Relaxed surfaces of La3Pt4Zn4Ba2C12K3 (P3m1)

Miller indices refer to the conventional cell with roughly a = 4.3 Å, c = 35.1 Å. A slab's termination, or an adsorbate's site, needn't be the most stable one. Unless it was free, the lattice is the bulk crystal's, which may come from another functional.

A (0001) slab (2 Ba, 12 C, 3 K, 3 La, 4 Pt and 4 Zn atoms), relaxed in r2SCAN+rVV10 with the first 19 atoms held:
28
Lattice="4.3422 0 0 -2.1711 3.7604 0 0 0 46.9682" pbc="T T F"
Ba 0 0 13.263
Zn 2.171 1.253 15.469
Pt 0 2.507 15.675
La 0 0 17.527
Pt 2.171 1.253 19.524
Zn 0 2.507 19.535
La 0 0 21.525
Zn 2.171 1.253 23.515
Pt 0 2.507 23.526
La 0 0 25.523
Pt 2.171 1.253 27.374
Zn 0 2.507 27.58
Ba 0 0 29.786
C 1.447 0 32.469
C 2.895 0 32.469
C -0.723 1.253 32.469
C 0.723 1.253 32.469
C -1.448 2.507 32.469
C 1.448 2.507 32.469
K 0 0 7.879
C 1.447 0 10.577
C 2.895 0 10.577
C -0.723 1.253 10.577
C 0.723 1.253 10.577
C -1.448 2.508 10.577
C 1.448 2.508 10.577
K 0 0 35.171
K 0 2.507 39.08

A (01-11) slab (6 Ba, 36 C, 9 K, 9 La, 12 Pt and 12 Zn atoms), relaxed in r2SCAN+rVV10 with the first 33 atoms held:
84
Lattice="4.3422 0 0 -2.1711 35.2877 0 0 0 26.9375" pbc="T T F"
C -0.723 24.673 11.48
C 0.723 24.673 11.48
La 2.171 0.401 11.559
C 1.448 11.416 11.639
C 2.894 11.416 11.639
La 0 31.713 11.986
Zn 0 6.555 12.161
Ba 0 27.474 12.44
Pt 0 2.524 12.593
C -1.447 24.806 12.726
C 1.447 24.806 12.726
C 0.723 11.55 12.886
C 3.619 11.55 12.886
K 0 22.141 13.011
Zn 2.171 33.844 13.018
Pt 2.171 6.484 13.429
Pt 2.171 30.006 13.429
Zn 2.171 2.646 13.84
K 0 14.349 13.847
C -0.723 24.94 13.972
C 0.723 24.94 13.972
C 1.447 11.684 14.132
C 2.895 11.684 14.132
Pt 0 33.966 14.265
Ba 0 9.016 14.418
K 2.171 18.379 14.675
Zn 0 29.935 14.697
La 0 4.777 14.872
C -1.448 25.074 15.219
C 1.448 25.074 15.219
La 0 0.801 15.299
C -0.723 11.817 15.378
C 0.723 11.817 15.378
K 2.171 22.826 8.194
Zn 2.171 3.896 8.335
Ba 2.171 27.183 8.294
C 0.661 9.822 8.363
C 3.681 9.822 8.363
La 2.171 31.527 8.546
Pt 2.171 1.377 8.987
Ba 2.171 7.494 8.982
C -0.692 25.054 9.033
C 0.692 25.054 9.033
Zn 0 34.088 8.962
C 1.456 10.515 9.341
C 2.886 10.515 9.341
K 2.171 13.468 9.34
Pt 0 5.003 9.476
Pt 0 29.797 9.615
Zn 0 2.341 9.801
C -1.447 24.773 10.239
C 1.447 24.773 10.239
K 0 17.985 10.379
Pt 2.171 33.603 10.437
C 0.719 11.039 10.465
C 3.624 11.039 10.465
Zn 2.171 29.479 10.918
La 2.171 4.327 11.311
La 2.171 32.086 15.5
Zn 2.171 7.002 15.929
Pt 2.171 2.9 16.415
C -0.719 25.399 16.405
C 0.719 25.399 16.405
C 1.447 11.735 16.62
C 2.895 11.735 16.62
Zn 0 33.906 16.919
Pt 0 6.749 17.233
Pt 0 31.289 17.305
K 2.171 22.914 17.506
C -1.456 25.865 17.556
C 1.456 25.865 17.556
Zn 0 2.92 17.783
C -0.69 11.459 17.825
C 0.69 11.459 17.825
Ba 2.171 28.825 17.841
Pt 2.171 34.764 17.952
La 2.171 5.093 18.416
Ba 2.171 9.328 18.567
C -0.66 26.528 18.552
C 0.66 26.528 18.552
Zn 2.171 32.292 18.552
K 2.171 13.676 18.727
K 0 18.367 18.657
La 2.171 1.063 18.954

A (10-18) slab (8 Ba, 48 C, 12 K, 12 La, 16 Pt and 16 Zn atoms), relaxed in r2SCAN+rVV10 with the first 41 atoms held:
112
Lattice="4.3422 0 0 0 46.2179 0 0 0 27.0839" pbc="T T F"
Zn 2.171 40.208 11.842
Pt 0 34.683 12.057
C 1.448 0.15 12.169
C 2.894 0.15 12.169
C 0.723 17.512 12.195
C 3.619 17.512 12.195
Zn 2.171 29.205 12.314
Ba 0 42.699 12.326
K 2.171 13.845 12.354
La 2.171 37.015 12.405
Pt 0 23.828 12.657
La 0 31.532 12.658
Pt 0 39.236 12.659
La 2.171 26.049 12.911
K 2.171 3 12.962
Ba 0 20.365 12.99
Zn 2.171 33.858 13.001
C 1.448 16.696 13.147
C 2.894 16.696 13.147
C 0.723 45.551 13.121
C 3.619 45.551 13.121
Pt 0 28.381 13.259
Zn 2.171 22.855 13.474
K 2.171 7.607 13.61
C 0.724 15.88 14.099
C 3.618 15.88 14.099
C 1.447 44.736 14.072
C 2.895 44.736 14.072
Zn 0 37.761 14.696
Pt 2.171 32.235 14.912
C 1.448 15.065 15.05
C 2.895 15.065 15.05
C 0.723 43.92 15.023
C 3.619 43.92 15.023
K 0 11.398 15.209
Zn 0 26.758 15.169
Ba 2.171 40.251 15.181
La 0 34.567 15.26
Pt 2.171 21.38 15.512
La 2.171 29.084 15.513
Pt 2.171 36.788 15.514
K 0 18.589 7.372
K 2.171 14.256 7.894
C 1.516 3.469 8.575
C 2.826 3.469 8.575
K 0 5.86 8.763
C 0.675 21.033 8.778
C 3.667 21.033 8.778
Zn 0 42.755 9.042
Ba 2.171 45.307 9.341
C 0.713 2.614 9.387
C 3.629 2.614 9.387
Zn 0 31.805 9.363
C 1.451 20.051 9.492
C 2.891 20.051 9.492
Pt 2.171 37.461 9.571
La 0 39.542 9.608
Ba 2.171 23.123 9.748
La 2.171 34.053 9.903
Pt 2.171 41.82 9.902
Zn 0 36.335 10.024
Pt 2.171 26.672 10.099
La 0 28.676 10.071
C 1.451 1.794 10.314
C 2.892 1.794 10.314
K 0 10.303 10.349
C 0.72 19.146 10.349
C 3.622 19.146 10.349
Pt 2.171 31.016 10.456
Zn 0 25.512 10.656
C 0.72 0.955 11.236
C 3.622 0.955 11.236
C 1.451 18.313 11.266
C 2.891 18.313 11.266
La 0 23.566 15.777
Ba 2.171 17.884 15.935
K 0 0.44 16.026
C 0.72 14.29 16.009
C 3.623 14.29 16.009
Zn 0 31.493 16.017
C 1.453 43.157 15.989
C 2.89 43.157 15.989
Pt 2.171 25.934 16.304
Zn 0 20.422 16.434
K 0 4.926 16.928
C 1.451 13.469 16.941
C 2.891 13.469 16.941
C 0.721 42.326 16.91
C 3.621 42.326 16.91
Zn 2.171 35.101 17.555
C 1.448 41.365 17.711
C 2.894 41.365 17.711
C 0.713 12.589 17.822
C 3.629 12.589 17.822
Pt 0 29.596 17.753
Pt 0 33.893 18.05
C 0.678 40.234 18.12
C 3.664 40.234 18.12
Zn 2.171 24.199 18.224
La 2.171 31.921 18.21
Ba 0 37.623 18.197
Pt 0 18.73 18.326
La 0 26.524 18.308
C 1.514 11.692 18.593
C 2.828 11.692 18.593
La 2.171 20.998 18.638
Pt 0 23.04 18.596
Zn 2.171 28.785 18.799
Ba 0 15.246 18.885
K 2.171 8.99 18.97
K 2.171 43.928 19.03
Zn 2.171 17.795 19.226

A (10-11) slab (6 Ba, 36 C, 9 K, 9 La, 12 Pt and 12 Zn atoms), relaxed in r2SCAN+rVV10 with the first 32 atoms held:
84
Lattice="4.3422 0 0 2.1711 35.2877 0 0 0 26.6293" pbc="T T F"
Zn 2.171 28.198 11.207
Zn 2.171 5.086 11.251
K 4.342 20.538 11.647
Pt 2.171 32.23 11.639
C 0.723 9.947 11.772
C 3.619 9.947 11.772
C 1.447 23.203 11.932
C 2.895 23.203 11.932
Zn 4.342 0.91 12.064
Ba 4.342 25.871 12.218
Pt 4.342 4.748 12.476
K 2.171 16.508 12.475
La 4.342 30.111 12.673
C 1.448 9.813 13.019
C 2.895 9.813 13.019
La 4.342 34.086 13.099
C 3.619 23.07 13.178
C 5.066 23.07 13.178
La 2.171 2.773 13.525
Pt 2.171 28.136 13.722
Ba 2.171 7.012 13.979
Zn 2.171 31.974 14.133
C 0.724 9.68 14.265
C 3.618 9.68 14.265
C 1.448 22.936 14.425
C 2.894 22.936 14.425
Pt 4.342 0.654 14.558
K 2.171 12.345 14.551
Zn 4.342 27.797 14.946
Zn 4.342 4.685 14.99
K 2.171 20.138 15.386
Pt 4.342 31.829 15.378
K 2.171 22.394 7.122
Pt 4.342 32.63 8.034
Ba 4.342 6.784 8.128
Ba 2.171 26.608 8.13
Zn 2.171 1.873 8.16
C 1.503 9.102 8.226
C 2.839 9.102 8.226
K 4.342 17.659 8.297
C 3.649 24.392 8.427
C 5.035 24.392 8.427
Pt 2.171 4.456 8.726
La 2.171 30.693 8.988
La 2.171 34.482 9.182
C 0.72 9.587 9.328
C 3.623 9.587 9.328
C 2.897 23.857 9.544
C 5.787 23.857 9.544
K 4.342 12.479 9.926
La 4.342 3.161 9.97
Pt 4.342 28.713 9.972
C 1.45 9.843 10.545
C 2.892 9.843 10.545
Zn 4.342 32.489 10.458
Pt 2.171 0.944 10.611
C 3.625 23.433 10.713
C 5.06 23.433 10.713
C 1.453 9.453 15.486
C 2.889 9.453 15.486
C 3.621 22.983 15.654
C 5.064 22.983 15.654
Zn 2.171 0.261 15.773
La 2.171 29.709 16.133
Pt 2.171 4.214 16.339
C 0.726 9.048 16.662
C 3.616 9.048 16.662
K 4.342 15.767 16.822
C 1.455 23.195 16.877
C 2.887 23.195 16.877
La 2.171 33.58 17.035
La 4.342 2.162 17.052
Pt 4.342 28.57 17.737
C 1.48 8.54 17.791
C 2.862 8.54 17.791
Ba 2.171 26.052 17.856
C 3.681 23.668 17.975
C 5.004 23.668 17.975
Zn 4.342 31.12 18.028
Ba 4.342 6.267 18.139
Pt 2.171 0.576 18.215
Zn 2.171 3.247 18.898
K 4.342 10.488 19.092
Zn 2.171 29.474 19.055

A (10-12) slab (6 Ba, 36 C, 9 K, 9 La, 12 Pt and 12 Zn atoms), relaxed in r2SCAN+rVV10 with the first 30 atoms held:
84
Lattice="4.3422 0 0 0 35.8838 0 0 0 26.6169" pbc="T T F"
Ba 0 6.502 11.363
Ba 2.171 25.441 11.577
Pt 0 31.826 11.663
C 1.447 9.125 11.925
C 2.895 9.125 11.925
Zn 2.171 4.082 12.126
C 1.448 22.555 12.24
C 2.895 22.555 12.24
K 0 11.746 12.487
La 2.171 29.61 12.471
Zn 0 35.728 12.5
C 0.723 8.862 13.151
C 3.619 8.862 13.151
Pt 0 3.618 13.309
Pt 0 27.537 13.308
La 2.171 33.519 13.308
C 0.723 22.292 13.466
C 3.619 22.292 13.466
La 2.171 1.545 14.146
K 0 19.409 14.13
Zn 0 31.311 14.117
C 1.448 8.6 14.377
C 2.895 8.6 14.377
K 2.171 15.315 14.534
Zn 2.171 27.073 14.491
C 1.447 22.03 14.692
C 2.895 22.03 14.692
Ba 2.171 5.714 15.04
Pt 0 35.213 14.953
Ba 0 24.653 15.254
K 2.171 12.524 7.696
Ba 0 26.498 7.876
Pt 2.171 32.707 8.116
Zn 0 4.499 8.39
C 0.654 10.284 8.466
C 3.688 10.284 8.466
Zn 2.171 1.412 8.717
La 0 30.662 8.772
C 0.683 24.223 9.059
C 3.659 24.223 9.059
Pt 2.171 3.951 9.539
C 1.459 9.816 9.548
C 2.883 9.816 9.548
La 0 34.402 9.457
Pt 2.171 28.613 9.556
C 1.449 23.329 9.879
C 2.893 23.329 9.879
K 2.171 20.413 9.955
K 0 16.164 10.461
Zn 2.171 32.213 10.502
La 0 2.342 10.67
C 0.719 9.441 10.723
C 3.624 9.441 10.723
Zn 0 28.064 10.77
Pt 2.171 0.075 11.044
C 0.72 22.843 11.037
C 3.622 22.843 11.037
C 0.721 8.312 15.58
C 3.622 8.312 15.58
Pt 2.171 31.08 15.573
Zn 0 3.091 15.848
C 0.719 21.722 15.896
C 3.623 21.722 15.896
La 0 28.813 15.947
Zn 2.171 34.826 16.115
C 1.449 7.825 16.737
C 2.893 7.825 16.737
K 2.171 10.755 16.682
Pt 2.171 2.542 17.062
C 1.459 21.367 17.076
C 2.883 21.367 17.076
Pt 2.171 27.204 17.078
La 0 32.637 17.16
C 0.683 6.931 17.557
C 3.659 6.931 17.557
La 0 0.493 17.845
Zn 2.171 29.743 17.9
C 0.654 20.93 18.171
C 3.688 20.93 18.171
Zn 0 26.655 18.226
Pt 2.171 34.331 18.501
K 0 14.588 18.56
Ba 0 4.658 18.742
K 2.171 18.843 19.332

A (10-19) slab (8 Ba, 48 C, 12 K, 12 La, 16 Pt and 16 Zn atoms), relaxed in r2SCAN+rVV10 with the first 50 atoms held:
112
Lattice="4.3422 0 0 2.1711 48.7493 0 0 0 26.5982" pbc="T T F"
C 3.618 46.184 11.424
C 5.067 46.184 11.424
K 2.171 6.535 11.495
Pt 4.342 22.784 11.494
Zn 2.171 28.172 11.467
Pt 4.342 33.655 11.531
C 1.448 15.635 11.566
C 2.894 15.635 11.566
Ba 4.342 19.307 11.623
Zn 2.171 39.184 11.639
La 2.171 24.987 11.877
La 4.342 30.475 11.946
La 2.171 35.963 12.015
Zn 2.171 21.765 12.253
Ba 4.342 41.642 12.268
C 2.894 45.314 12.326
C 5.79 45.314 12.326
Pt 4.342 27.294 12.361
Zn 2.171 32.777 12.425
Pt 4.342 38.166 12.398
C 0.724 14.765 12.467
C 3.618 14.765 12.467
C 3.619 44.443 13.229
C 5.066 44.443 13.229
K 4.342 10.226 13.313
K 2.171 48.113 13.285
C 1.448 13.896 13.369
C 2.895 13.896 13.369
C 2.895 43.573 14.131
C 5.789 43.573 14.131
K 4.342 3.924 14.201
Pt 2.171 20.173 14.2
Zn 4.342 25.562 14.173
Pt 2.171 31.045 14.237
C 0.723 13.025 14.272
C 3.619 13.025 14.272
Ba 2.171 16.697 14.33
Zn 4.342 36.574 14.346
La 4.342 22.376 14.584
La 2.171 27.864 14.652
La 4.342 33.352 14.721
Zn 4.342 19.155 14.959
Ba 2.171 39.032 14.975
C 3.619 42.703 15.033
C 5.065 42.703 15.033
Pt 2.171 24.683 15.068
Zn 4.342 30.166 15.132
Pt 2.171 35.555 15.105
C 1.447 12.155 15.174
C 2.895 12.155 15.174
K 4.342 15.784 7.625
K 4.342 9.454 8.507
C 1.493 19.485 8.675
C 2.849 19.485 8.675
Zn 4.342 30.927 8.679
Ba 2.171 22.091 8.752
C 0.655 0.106 8.925
C 3.688 0.106 8.925
C 3.62 18.334 9.023
C 5.065 18.334 9.023
Zn 4.342 41.887 8.993
Pt 2.171 25.754 9.105
K 2.171 2.492 9.203
La 4.342 27.751 9.206
Pt 2.171 36.571 9.209
La 2.171 33.149 9.347
La 4.342 38.647 9.37
Ba 2.171 44.419 9.443
Zn 4.342 24.541 9.552
Zn 4.342 35.422 9.599
Pt 2.171 30.086 9.727
C 3.629 47.952 9.683
C 5.055 47.952 9.683
C 1.45 17.332 9.771
C 2.892 17.332 9.771
Pt 2.171 40.903 9.795
K 2.171 12.96 10.459
C 3.624 16.451 10.645
C 5.061 16.451 10.645
C 2.891 47.075 10.556
C 5.793 47.075 10.556
C 0.72 11.257 16.036
C 3.622 11.257 16.036
C 2.89 41.886 15.952
C 5.795 41.886 15.952
K 4.342 45.382 16.193
Pt 4.342 17.436 16.804
C 3.621 41.004 16.824
C 5.063 41.004 16.824
C 1.458 10.364 16.893
C 2.884 10.364 16.893
Pt 4.342 28.253 16.871
Zn 2.171 22.917 17
Zn 2.171 33.796 17.046
Ba 4.342 13.921 17.149
K 2.171 1.135 17.21
La 2.171 19.691 17.229
La 4.342 25.189 17.252
K 2.171 7.039 17.412
Pt 4.342 21.768 17.389
La 2.171 30.586 17.392
Pt 4.342 32.583 17.493
C 0.655 9.446 17.632
C 3.687 9.446 17.632
Zn 2.171 16.452 17.606
C 2.894 40 17.57
C 5.791 40 17.57
Ba 4.342 36.244 17.846
Zn 2.171 27.41 17.92
C 3.664 38.849 17.919
C 5.021 38.849 17.919
K 2.171 42.484 19.026

A (10-17) slab (8 Ba, 48 C, 12 K, 12 La, 16 Pt and 16 Zn atoms), relaxed in r2SCAN+rVV10 with the first 44 atoms held:
112
Lattice="4.3422 0 0 2.1711 43.8633 0 0 0 27.5732" pbc="T T F"
C 1.448 11.79 11.55
C 2.895 11.79 11.55
Pt 2.171 18.122 11.6
La 4.342 20.355 11.708
C 3.618 39.078 11.651
C 5.067 39.078 11.651
K 4.342 8.141 11.947
Pt 2.171 22.705 11.904
Ba 2.171 14.688 12.158
Zn 4.342 17.205 12.479
C 0.723 11.037 12.553
C 3.619 11.037 12.553
Zn 2.171 32.158 12.728
C 2.894 38.326 12.654
C 5.79 38.326 12.654
Ba 4.342 34.675 13.049
Pt 4.342 26.658 13.303
K 2.171 41.222 13.26
La 2.171 29.008 13.499
K 4.342 1.997 13.606
C 1.447 10.285 13.556
C 2.895 10.285 13.556
Pt 4.342 31.241 13.607
C 3.619 37.573 13.657
C 5.066 37.573 13.657
Zn 2.171 21.209 13.916
La 4.342 23.553 14.107
Zn 2.171 25.897 14.299
C 0.723 9.533 14.558
C 3.619 9.533 14.558
Pt 4.342 15.865 14.608
La 2.171 18.098 14.716
C 2.895 36.821 14.659
C 5.789 36.821 14.659
Pt 4.342 20.448 14.912
K 2.171 5.884 14.955
Ba 4.342 12.431 15.166
Zn 2.171 14.948 15.487
C 1.448 8.78 15.561
C 2.894 8.78 15.561
Zn 4.342 29.901 15.736
C 3.619 36.069 15.662
C 5.065 36.069 15.662
Ba 2.171 32.418 16.057
Zn 2.171 26.166 7.892
La 4.342 28.488 8.209
Zn 2.171 31.441 8.499
La 2.171 22.953 8.553
K 2.171 10.656 8.744
C 2.825 41.409 8.839
C 5.86 41.409 8.839
Pt 4.342 21.011 8.917
K 4.342 43.808 8.907
Ba 4.342 17.158 8.999
Pt 4.342 25.317 8.95
C 3.665 14.548 9.219
C 5.019 14.548 9.219
Zn 2.171 19.787 9.433
Zn 4.342 34.289 9.474
C 1.449 13.446 9.697
C 2.893 13.446 9.697
C 3.629 40.595 9.69
C 5.055 40.595 9.69
Ba 2.171 36.94 9.99
Pt 2.171 29.125 10.118
K 2.171 4.527 10.174
Pt 2.171 33.442 10.433
C 0.721 12.549 10.572
C 3.622 12.549 10.572
La 4.342 31.339 10.633
Zn 4.342 23.383 10.716
C 2.891 39.828 10.66
C 5.793 39.828 10.66
La 2.171 25.845 11.081
Zn 4.342 28.194 11.245
Pt 2.171 24.332 16.281
La 4.342 26.738 16.43
C 0.72 8.038 16.545
C 3.622 8.038 16.545
K 4.342 38.867 16.461
Pt 2.171 28.855 16.706
C 2.889 35.37 16.679
C 5.795 35.37 16.679
K 4.342 43.491 16.923
La 2.171 21.295 17.082
Zn 4.342 19.045 17.193
Zn 4.342 23.804 17.445
C 1.45 7.257 17.518
C 2.892 7.257 17.518
Pt 2.171 13.489 17.53
Pt 2.171 17.861 17.567
C 3.621 34.591 17.645
C 5.064 34.591 17.645
La 4.342 15.802 17.663
Ba 2.171 10.027 18.308
Zn 4.342 12.613 18.438
C 0.713 6.486 18.485
C 3.629 6.486 18.485
C 2.893 33.667 18.494
C 5.791 33.667 18.494
Zn 2.171 27.164 18.774
C 3.665 32.551 18.946
C 5.019 32.551 18.946
Pt 4.342 21.882 19.032
Pt 4.342 25.924 19.235
Ba 4.342 29.911 19.178
C 1.516 5.671 19.339
C 2.826 5.671 19.339
K 4.342 3.263 19.506
La 2.171 23.965 19.659
K 2.171 36.285 19.702
K 2.171 40.899 20.117

A (01-19) slab (8 Ba, 48 C, 12 K, 12 La, 16 Pt and 16 Zn atoms), relaxed in r2SCAN+rVV10 with the first 50 atoms held:
112
Lattice="4.3422 0 0 -2.1711 48.7493 0 0 0 26.5982" pbc="T T F"
Zn 0 2.618 11.351
C 1.447 27.819 11.424
C 2.895 27.819 11.424
K 2.171 18.718 11.495
Pt 0 34.967 11.496
Zn 2.171 40.355 11.523
Pt 0 45.838 11.459
Ba 0 5.946 11.623
C 1.448 9.618 11.566
C 2.895 9.618 11.566
La 2.171 0.267 11.877
La 2.171 43.528 11.946
La 0 38.04 12.015
C -0.723 28.689 12.326
C 0.723 28.689 12.326
Ba 2.171 32.36 12.268
Pt 2.171 3.34 12.396
Pt 0 41.218 12.433
Zn 2.171 46.7 12.369
C 0.724 10.488 12.467
C 3.618 10.488 12.467
Zn 2.171 35.689 12.541
C 1.448 29.56 13.229
C 2.894 29.56 13.229
K 0 15.028 13.313
K 0 25.89 13.285
C 1.448 11.358 13.369
C 2.894 11.358 13.369
Zn 2.171 5.229 14.057
C -0.724 30.43 14.131
C 0.724 30.43 14.131
K 0 21.329 14.201
Pt 2.171 37.577 14.202
Zn 0 42.966 14.229
Pt 2.171 48.449 14.165
Ba 2.171 8.557 14.33
C 0.723 12.229 14.272
C 3.619 12.229 14.272
La 0 2.877 14.583
La 2.171 40.651 14.721
La 0 46.139 14.652
C 1.448 31.299 15.033
C 2.895 31.299 15.033
Ba 0 34.971 14.975
Zn 2.171 0.562 15.075
Pt 0 5.951 15.102
Pt 2.171 43.828 15.139
C 1.447 13.098 15.174
C 2.895 13.098 15.174
Zn 0 38.299 15.248
K 0 9.448 7.624
K 0 15.807 8.522
Ba 2.171 3.135 8.722
C 1.494 5.756 8.693
C 2.848 5.756 8.693
Zn 0 48.521 8.668
Zn 0 37.593 8.782
C -0.655 25.142 8.935
C 0.655 25.142 8.935
C 0.722 6.909 9.034
C 3.62 6.909 9.034
K 2.171 22.753 9.212
Pt 2.171 42.867 9.156
Ba 0 29.63 9.321
Pt 2.171 31.918 9.309
La 0 40.817 9.299
La 2.171 46.31 9.273
La 2.171 35.325 9.444
Zn 0 44.036 9.545
C 1.457 26.05 9.686
C 2.885 26.05 9.686
Pt 0 0.551 9.767
C 1.451 7.914 9.779
C 2.891 7.914 9.779
Zn 0 33 9.751
Pt 2.171 38.458 9.787
K 2.171 12.296 10.441
C 0.717 8.799 10.648
C 3.625 8.799 10.648
C -0.72 26.934 10.552
C 0.72 26.934 10.552
C -0.717 32.119 15.949
C 0.717 32.119 15.949
C 0.72 13.988 16.042
C 3.622 13.988 16.042
K 2.171 28.618 16.21
Pt 2.171 2.459 16.812
Zn 0 7.917 16.846
C -1.451 33.007 16.816
C 1.451 33.007 16.816
Pt 0 40.367 16.83
C 1.457 14.884 16.895
C 2.885 14.884 16.895
Zn 2.171 45.631 17.053
La 2.171 5.592 17.154
K 2.171 24.105 17.209
La 0 0.101 17.299
Pt 2.171 8.999 17.289
Ba 0 11.286 17.273
La 0 43.357 17.325
K 2.171 18.212 17.41
Pt 0 46.8 17.442
C -0.655 15.803 17.634
C 0.655 15.803 17.634
C -0.722 34.013 17.559
C 0.722 34.013 17.559
Zn 0 3.324 17.816
C -1.494 35.165 17.903
C 1.494 35.165 17.903
Ba 2.171 37.786 17.877
Zn 2.171 41.147 17.929
K 0 31.534 19.022

A (11-20) slab (10 Ba, 60 C, 15 K, 15 La, 20 Pt and 20 Zn atoms), relaxed in r2SCAN+rVV10 with the first 56 atoms held:
140
Lattice="7.5209 0 0 0 35.0868 0 0 0 26.6565" pbc="T T F"
La 3.76 0 11.519
Zn 1.253 1.99 11.519
Pt 6.267 2.001 11.519
La 3.76 3.998 11.519
Pt 1.253 5.849 11.519
Zn 6.267 6.056 11.519
Ba 3.76 8.262 11.519
K 3.76 13.625 11.519
K 6.267 17.543 11.519
K 3.76 21.462 11.519
Ba 3.76 26.825 11.519
Zn 1.253 29.031 11.519
Pt 6.267 29.237 11.519
La 3.76 31.089 11.519
Pt 1.253 33.086 11.519
Zn 6.267 33.097 11.519
C 0 10.944 12.243
C 2.507 10.944 12.242
C 5.013 10.944 12.242
C 0 24.142 12.243
C 2.508 24.142 12.242
C 5.013 24.142 12.242
C 1.253 10.944 12.967
C 3.761 10.944 12.966
C 6.268 10.944 12.967
C 1.253 24.142 12.967
C 3.76 24.142 12.966
C 6.268 24.142 12.967
La 0 0 13.69
Pt 2.507 2.001 13.69
Zn 5.014 1.99 13.69
La 0 3.998 13.69
Pt 5.014 5.849 13.69
Zn 2.507 6.056 13.69
Ba 0 8.262 13.69
K 0 13.625 13.69
K 2.507 17.543 13.69
K 0 21.462 13.69
Ba 0 26.825 13.69
Zn 5.014 29.031 13.69
Pt 2.507 29.237 13.69
La 0 31.089 13.69
Zn 2.507 33.097 13.69
Pt 5.014 33.086 13.69
C 1.253 10.944 14.413
C 3.761 10.944 14.414
C 6.268 10.944 14.413
C 1.253 24.142 14.413
C 3.76 24.142 14.414
C 6.268 24.142 14.413
C 0 10.944 15.137
C 2.507 10.944 15.138
C 5.013 10.944 15.138
C 0 24.142 15.137
C 2.508 24.142 15.138
C 5.013 24.142 15.138
K 6.191 24.354 5.648
K 0.236 11.923 7.914
C 0.06 24.592 7.975
C 4.96 24.653 8.014
C 4.647 9.652 8.362
Ba 7.459 7.844 8.6
C 1.206 24.469 8.708
C 3.843 24.525 8.731
C 6.276 24.488 8.65
C 5.885 9.982 8.771
C 1.94 9.842 8.878
Ba 0.267 27.196 8.901
C 3.4 10.079 8.959
K 2.396 17.217 8.955
Zn 5.001 2.494 9.136
Zn 2.527 32.561 9.111
Zn 2.771 5.904 9.241
Zn 4.793 29.115 9.237
Pt 2.527 1.981 9.444
Pt 5.162 5.181 9.363
Pt 2.397 29.858 9.354
La 7.253 31.145 9.444
Pt 4.996 33.062 9.446
La 0.265 3.926 9.465
La 0.023 35.072 9.475
C 1.376 10.427 10.104
C 6.219 10.504 10.102
C 1.256 24.304 10.103
C 3.754 24.254 10.106
C 6.273 24.303 10.092
C 3.724 10.773 10.179
C 0.01 10.612 10.763
C 5.006 10.831 10.822
C 2.505 24.199 10.819
C 5.022 24.202 10.807
C 7.519 24.247 10.813
C 2.499 10.901 10.871
Pt 6.476 29.391 15.726
Zn 1.22 1.796 15.821
La 3.725 3.923 15.793
Zn 6.37 33.138 15.826
La 3.845 31.074 15.874
Pt 1.366 5.76 16.024
Zn 6.346 5.922 15.956
Zn 1.451 28.827 15.969
Pt 6.214 1.866 16.063
Pt 1.391 33.141 16.081
La 3.832 35.069 16.091
K 6.268 17.594 16.29
Ba 3.948 8.087 16.427
C 5.005 10.867 16.51
K 3.615 13.499 16.519
C 0.003 10.68 16.578
C 2.481 10.741 16.607
K 3.514 21.628 16.591
C 0.033 24.241 16.564
C 2.499 24.243 16.583
C 4.961 24.372 16.574
C 6.189 10.52 17.232
C 6.277 24.711 17.229
Ba 4.733 27.327 17.195
C 1.238 10.538 17.297
C 3.811 10.66 17.285
C 1.243 24.177 17.291
C 3.738 24.479 17.295
La 0.089 31.044 17.914
Pt 2.418 1.927 17.972
La 0.198 3.791 17.961
Pt 5.147 5.093 18.021
Pt 5.231 32.928 18.011
Pt 2.543 29.546 18.085
La 0.005 34.991 18.07
Zn 4.871 2.474 18.307
Zn 2.733 5.573 18.315
C 6.419 25.557 18.289
Zn 2.702 32.938 18.329
Ba 0.271 8.219 18.531
C 4.263 10.023 18.513
C 5.709 9.975 18.517
Ba 1.44 26.354 18.749
K 2.422 17.631 18.792
K 6.998 22.755 19.036
Zn 4.343 30.883 19.16
K 7.471 12.018 19.338
